Relaxed surfaces of YHfN2 (Fd-3m)

Miller indices refer to the conventional cell with roughly a = 9.4 Å. A slab's termination, or an adsorbate's site, needn't be the most stable one. Unless it was free, the lattice is the bulk crystal's, which may come from another functional.

A (100) slab (12 Hf, 24 N and 12 Y atoms), relaxed in r2SCAN:
48
Lattice="6.6292 0 0 0 6.6292 0 0 0 27.1699" pbc="T T F"
N 4.972 1.52 7.695
Y 0.003 3.315 7.717
Y 3.312 3.315 7.717
N 4.972 5.109 7.695
N 1.657 1.533 7.782
N 1.657 5.096 7.782
Hf 0.003 0 7.893
Hf 3.311 0 7.893
N 0.099 0 9.977
N 3.215 0 9.977
Hf 1.657 1.699 10.083
Y 4.972 1.687 10.101
N 0.107 3.315 10.089
N 3.207 3.315 10.089
Hf 1.657 4.931 10.083
Y 4.972 4.942 10.101
Y 0.001 0 12.406
Y 3.314 0 12.406
N 1.657 1.765 12.353
Hf 0 3.315 12.411
Hf 3.315 3.315 12.411
N 1.657 4.865 12.353
N 4.972 1.759 12.514
N 4.972 4.87 12.514
N 3.416 3.315 14.656
N 6.527 3.315 14.656
N 3.422 0 14.817
N 6.522 0 14.817
Y 1.657 1.656 14.763
Hf 4.972 1.658 14.759
Y 1.657 4.973 14.763
Hf 4.972 4.971 14.759
Hf 3.356 0 17.087
Hf 6.588 0 17.087
N 4.972 1.55 17.081
Y 3.344 3.315 17.069
Y 6.6 3.315 17.069
N 4.972 5.079 17.081
N 1.657 1.558 17.193
N 1.657 5.071 17.193
Hf 1.657 1.654 19.277
Hf 1.657 4.975 19.277
N 0.124 0 19.388
N 3.19 0 19.388
Y 4.972 1.655 19.453
N 0.137 3.315 19.475
N 3.178 3.315 19.475
Y 4.972 4.975 19.453
